Relaxed point defects in ScZnNi (Pnma)

Each is one defect in a periodic cell, named by the atoms that it adds and removes. Nearby atoms may have rearranged, and its site needn't be the most stable one. Unless it was free, the lattice is the bulk crystal's, which may come from another functional.

One Sc vacancy (Ni16Sc15Zn16), relaxed in r2SCAN:
47
Lattice="-6.2958 -7.6242 0 6.2958 -7.6242 0 6.2958 0 7.6371" pbc="T T T"
Zn 0.943 -6.685 0.306
Zn 0.911 -10.521 0.441
Zn 0.964 -2.805 0.403
Zn 0.85 -14.295 0.502
Ni -1.461 -2.969 0.947
Ni -1.56 -10.435 0.962
Ni 4.672 -6.671 0.958
Ni -1.441 -6.593 1
Sc 2.934 -8.651 1.298
Sc 2.897 -12.462 1.435
Sc -3.367 -8.475 1.381
Sc 2.951 -4.733 1.407
Sc -0.226 -12.392 2.449
Sc -0.219 -8.552 2.422
Sc -0.191 -4.78 2.442
Sc 6.066 -8.573 2.456
Ni 1.662 -6.672 2.702
Ni 1.628 -2.864 2.79
Ni 1.61 -10.484 2.875
Ni 7.791 -6.666 2.953
Zn 4.101 -6.677 3.347
Zn 4.08 -10.485 3.36
Zn -2.278 -6.662 3.354
Zn 4.076 -2.857 3.385
Zn 2.381 -8.527 4.236
Zn 8.492 -8.582 4.269
Zn 2.382 -4.79 4.255
Zn 2.123 -12.414 4.367
Ni 4.621 -12.414 4.825
Ni 4.87 -8.567 4.775
Ni 4.922 -4.806 4.754
Ni 4.66 -0.912 4.814
Sc 6.6 -10.594 5.202
Sc 0.264 -10.328 5.188
Ni 6.469 -6.768 5.19
Sc 0.301 -6.658 5.185
Sc 3.472 -10.364 6.199
Sc 9.632 -6.701 6.203
Sc 3.596 -6.617 6.204
Sc 3.465 -2.958 6.244
Ni 7.877 -8.615 6.594
Ni 1.625 -8.484 6.641
Ni 1.595 -4.85 6.66
Zn 5.736 -4.816 7.063
Zn 5.38 -12.398 7.184
Zn 5.51 -8.526 7.16
Zn 5.422 -0.937 7.192

One Ni vacancy (Ni15Sc16Zn16), relaxed in r2SCAN:
47
Lattice="-6.2958 -7.6242 0 6.2958 -7.6242 0 6.2958 0 7.6371" pbc="T T T"
Zn 0.897 -14.295 0.438
Zn 0.865 -10.471 0.441
Zn 0.865 -2.871 0.441
Zn 0.81 -6.671 0.466
Ni -1.569 -10.462 1.009
Ni 4.726 -10.504 1.009
Ni 4.732 -6.671 0.995
Sc 2.857 -12.349 1.394
Sc -3.439 -8.618 1.394
Sc 2.875 -8.56 1.39
Sc 2.875 -4.783 1.39
Sc -0.267 -12.398 2.438
Sc 6.029 -8.568 2.438
Sc -0.249 -8.571 2.454
Sc -0.249 -4.771 2.454
Ni 1.602 -14.295 2.8
Ni 1.575 -10.475 2.821
Ni 1.58 -6.671 2.835
Ni 1.575 -2.867 2.821
Zn 4.022 -10.474 3.389
Zn -2.305 -6.671 3.39
Zn 4.03 -6.671 3.377
Zn 4.022 -2.868 3.389
Zn 2.26 -12.386 4.265
Zn 2.274 -8.586 4.267
Zn 8.555 -8.581 4.265
Zn 2.274 -4.756 4.267
Ni 4.715 -12.397 4.793
Ni 4.715 -8.575 4.85
Ni 4.715 -4.767 4.85
Ni 4.715 -0.945 4.793
Sc 6.561 -10.487 5.205
Sc 0.255 -6.671 5.208
Sc 6.551 -6.671 5.19
Sc 6.561 -2.856 5.205
Sc 3.381 -6.671 6.182
Sc 3.412 -10.503 6.286
Sc 9.707 -6.671 6.271
Sc 3.412 -2.839 6.286
Ni 7.825 -8.544 6.644
Ni 7.825 -4.798 6.644
Ni 1.591 -8.584 6.654
Ni 1.591 -4.758 6.654
Zn 5.432 -12.383 7.199
Zn 5.396 -8.561 7.225
Zn 5.396 -4.781 7.225
Zn 5.432 -0.959 7.199

One Zn vacancy (Ni16Sc16Zn15), relaxed in r2SCAN:
47
Lattice="-6.2958 -7.6242 0 6.2958 -7.6242 0 6.2958 0 7.6371" pbc="T T T"
Ni 0.844 -14.295 0.329
Zn 0.879 -10.464 0.433
Zn 0.879 -2.878 0.433
Zn 0.884 -6.671 0.452
Ni -1.584 -10.463 0.999
Ni 4.712 -10.503 0.999
Ni -1.554 -6.671 1.005
Ni 4.798 -6.671 1.008
Sc 2.841 -12.487 1.357
Sc 2.892 -8.553 1.389
Sc -3.455 -8.479 1.357
Sc 2.892 -4.789 1.389
Sc -0.26 -12.379 2.391
Sc -0.284 -8.568 2.439
Sc 6.036 -8.587 2.391
Sc -0.284 -4.774 2.439
Ni 1.59 -10.507 2.806
Ni 1.568 -6.671 2.841
Ni 1.59 -2.834 2.806
Zn 4.013 -10.492 3.373
Zn -2.313 -6.671 3.38
Zn 4.049 -6.671 3.372
Zn 4.013 -2.849 3.373
Zn 2.255 -12.406 4.236
Zn 8.55 -8.56 4.236
Zn 2.281 -8.583 4.264
Zn 2.281 -4.759 4.264
Ni 4.676 -12.404 4.83
Ni 4.745 -8.58 4.792
Ni 4.745 -4.762 4.792
Ni 4.676 -0.938 4.83
Sc 6.569 -10.501 5.169
Sc 6.569 -2.841 5.169
Sc 0.263 -6.671 5.256
Sc 6.534 -6.671 5.271
Sc 3.412 -10.465 6.27
Sc 3.402 -6.671 6.251
Sc 9.706 -6.671 6.277
Sc 3.412 -2.877 6.27
Ni 7.87 -8.565 6.612
Ni 7.87 -4.777 6.612
Ni 1.567 -8.57 6.666
Ni 1.567 -4.772 6.666
Zn 5.434 -12.388 7.205
Zn 5.423 -8.58 7.19
Zn 5.423 -4.762 7.19
Zn 5.434 -0.954 7.205
